Relaxed surfaces of TiVSb4 (P4/mcc)

Miller indices refer to the conventional cell with roughly a = 6.7 Å, c = 5.7 Å. A slab's termination, or an adsorbate's site, needn't be the most stable one. Unless it was free, the lattice is the bulk crystal's, which may come from another functional.

A (110) slab (16 Sb, 4 Ti and 4 V atoms), relaxed in RPBE with the first 10 atoms held:
24
Lattice="5.8311 0 0 0 9.4816 0 0 0 22.7523" pbc="T T F"
Sb 2.916 0.912 10.602
Sb 0 8.57 10.602
Sb 2.916 3.829 10.662
Sb 0 5.652 10.662
Sb 0 2.4 12.091
Sb 2.916 7.082 12.091
Ti 1.458 0 13.002
Ti 4.373 0 13.002
V 1.458 4.741 13.002
V 4.373 4.741 13.002
Sb 2.916 2.333 7.194
Sb 0 7.149 7.194
Ti 1.458 4.741 8.319
Ti 4.373 4.741 8.319
V 1.458 0 8.373
V 4.373 0 8.373
Sb 0 2.345 8.539
Sb 2.916 7.136 8.539
Sb 2.916 2.414 14.02
Sb 0 7.068 14.02
Sb 0 3.928 15.349
Sb 2.916 5.553 15.349
Sb 0 0.826 15.439
Sb 2.916 8.656 15.439

A (110) slab (16 Sb, 4 Ti and 4 V atoms), relaxed in RPBE with the first 12 atoms held:
24
Lattice="5.8311 0 0 0 9.4816 0 0 0 22.7523" pbc="T T F"
Sb 2.916 2.333 5.944
Sb 0 7.149 5.944
V 1.458 0 7.123
V 4.373 0 7.123
Ti 1.458 4.741 7.069
Ti 4.373 4.741 7.069
Sb 0 2.345 7.289
Sb 2.916 7.136 7.289
Sb 2.916 0.912 9.352
Sb 2.916 3.829 9.412
Sb 0 5.652 9.412
Sb 0 8.57 9.352
Sb 0 2.427 11.083
Sb 2.916 7.055 11.083
Ti 1.458 0 11.693
Ti 4.373 0 11.693
V 1.458 4.741 11.654
V 4.373 4.741 11.654
Sb 2.916 2.387 12.841
Sb 0 7.095 12.841
Sb 0 3.993 14.048
Sb 2.916 5.488 14.048
Sb 0 0.875 14.129
Sb 2.916 8.607 14.129

A (110) slab (16 Sb, 4 Ti and 4 V atoms), relaxed in RPBE with the first 12 atoms held:
24
Lattice="5.8311 0 0 0 9.4816 0 0 0 22.7523" pbc="T T F"
Sb 0 0.826 6.063
Sb 2.916 8.656 6.063
Sb 0 3.928 6.153
Sb 2.916 5.553 6.153
Sb 2.916 2.414 7.482
Sb 0 7.068 7.482
Ti 1.458 0 8.5
Ti 4.373 0 8.5
V 1.458 4.741 8.5
V 4.373 4.741 8.5
Sb 0 2.4 9.412
Sb 2.916 7.082 9.412
Sb 2.916 0.936 10.83
Sb 2.916 3.825 10.785
Sb 0 5.657 10.785
Sb 0 8.546 10.83
Sb 0 2.345 12.874
Sb 2.916 7.137 12.874
V 1.458 0 13.067
V 4.373 0 13.067
Ti 1.458 4.741 13.134
Ti 4.373 4.741 13.134
Sb 2.916 2.331 14.247
Sb 0 7.151 14.247

A (110) slab with H added as an adsorbate (1 H, 32 Sb, 8 Ti and 8 V atoms), relaxed in RPBE with the first 24 atoms held:
49
Lattice="5.8311 9.4816 0 -5.8311 9.4816 0 0 0 22.7523" pbc="T T F"
Sb 0 0.826 6.063
Sb -2.916 8.656 6.063
Sb 2.916 8.656 6.063
Sb 0 10.307 6.063
Sb 0 3.928 6.153
Sb -2.916 5.553 6.153
Sb 2.916 5.553 6.153
Sb 0 13.41 6.153
Sb 0 7.068 7.482
Sb -2.916 11.896 7.482
Sb 2.916 11.896 7.482
Sb 0 16.549 7.482
V -1.458 4.741 8.5
V 1.458 4.741 8.5
Ti -4.373 9.482 8.5
Ti -1.458 9.482 8.5
Ti 1.458 9.482 8.5
Ti 4.373 9.482 8.5
V -1.458 14.222 8.5
V 1.458 14.222 8.5
Sb 0 2.4 9.412
Sb -2.916 7.082 9.412
Sb 2.916 7.082 9.412
Sb 0 11.882 9.412
Sb 0.006 5.647 10.807
Sb -0.01 8.536 10.825
Sb -2.916 10.394 10.835
Sb 2.916 10.443 10.806
Sb -2.916 13.287 10.801
Sb 2.916 13.332 10.787
Sb -0.006 15.128 10.807
Sb 0.01 18.017 10.825
Sb 2.915 7.174 12.45
Sb 0.02 2.355 12.746
Sb -0.02 11.836 12.746
V 1.462 9.488 13.027
V 4.369 9.488 13.027
Ti -1.474 4.734 13.144
Sb -2.916 7.125 13.14
V -4.379 9.467 13.062
V -1.453 9.467 13.061
Ti 1.474 14.216 13.145
Ti 1.548 4.745 13.213
Ti -1.548 14.227 13.213
Sb 0.081 7.182 14.231
Sb 2.915 11.824 14.22
Sb -0.082 16.663 14.231
Sb -2.916 11.691 14.254
H 2.915 5.261 14.381

A (110) slab (32 Sb, 8 Ti and 8 V atoms), relaxed in RPBE with the first 24 atoms held:
48
Lattice="5.8311 9.4816 0 -5.8311 9.4816 0 0 0 22.7523" pbc="T T F"
Sb 0 0.826 6.063
Sb -2.916 8.656 6.063
Sb 2.916 8.656 6.063
Sb 0 10.307 6.063
Sb 0 3.928 6.153
Sb -2.916 5.553 6.153
Sb 2.916 5.553 6.153
Sb 0 13.41 6.153
Sb 0 7.068 7.482
Sb -2.916 11.896 7.482
Sb 2.916 11.896 7.482
Sb 0 16.549 7.482
V -1.458 4.741 8.5
V 1.458 4.741 8.5
Ti -4.373 9.482 8.5
Ti -1.458 9.482 8.5
Ti 1.458 9.482 8.5
Ti 4.373 9.482 8.5
V -1.458 14.222 8.5
V 1.458 14.222 8.5
Sb 0 2.4 9.412
Sb -2.916 7.082 9.412
Sb 2.916 7.082 9.412
Sb 0 11.882 9.412
Sb -0.003 5.655 10.783
Sb -0.009 8.544 10.828
Sb -2.916 10.416 10.83
Sb 2.916 10.42 10.824
Sb -2.916 13.305 10.782
Sb 2.916 13.309 10.781
Sb 0.003 15.137 10.783
Sb 0.009 18.026 10.828
Sb -0.002 2.346 12.825
Sb 2.915 7.133 12.795
Sb 0.002 11.827 12.824
Sb -2.916 7.136 12.909
Ti -1.466 4.737 13.128
Ti 1.454 4.74 13.125
V -4.365 9.487 13.064
V -1.466 9.487 13.064
V 1.453 9.479 13.051
V 4.378 9.479 13.051
Ti -1.454 14.221 13.125
Ti 1.466 14.219 13.128
Sb 0.023 7.157 14.237
Sb -2.916 11.806 14.238
Sb 2.915 11.811 14.231
Sb -0.023 16.639 14.237

A (110) slab with N added as an adsorbate (1 N, 32 Sb, 8 Ti and 8 V atoms), relaxed in RPBE with the first 24 atoms held:
49
Lattice="5.8311 9.4816 0 -5.8311 9.4816 0 0 0 22.7523" pbc="T T F"
Sb 0 0.826 6.063
Sb -2.916 8.656 6.063
Sb 2.916 8.656 6.063
Sb 0 10.307 6.063
Sb 0 3.928 6.153
Sb -2.916 5.553 6.153
Sb 2.916 5.553 6.153
Sb 0 13.41 6.153
Sb 0 7.068 7.482
Sb -2.916 11.896 7.482
Sb 2.916 11.896 7.482
Sb 0 16.549 7.482
V -1.458 4.741 8.5
V 1.458 4.741 8.5
Ti -4.373 9.482 8.5
Ti -1.458 9.482 8.5
Ti 1.458 9.482 8.5
Ti 4.373 9.482 8.5
V -1.458 14.222 8.5
V 1.458 14.222 8.5
Sb 0 2.4 9.412
Sb -2.916 7.082 9.412
Sb 2.916 7.082 9.412
Sb 0 11.882 9.412
Sb 0 5.657 10.781
Sb -2.911 10.425 10.822
Sb 2.911 10.425 10.822
Sb -2.873 13.309 10.782
Sb 2.873 13.309 10.782
Sb 0 15.124 10.766
Sb 0 18.014 10.801
Sb 0 8.56 10.863
Sb 0 2.327 12.567
Sb -2.891 7.139 12.655
Sb 2.891 7.139 12.655
V -4.385 9.469 13.03
V 4.385 9.469 13.03
V -1.464 9.481 13.069
V 1.464 9.481 13.069
Ti -1.415 14.246 13.14
Ti 1.415 14.246 13.14
Ti -1.402 4.76 13.209
Ti 1.401 4.76 13.209
Sb 0 11.828 13.22
N 0 5.588 14.19
Sb -2.982 11.784 14.247
Sb 2.982 11.784 14.247
Sb 0 16.637 14.206
Sb 0 7.762 14.69
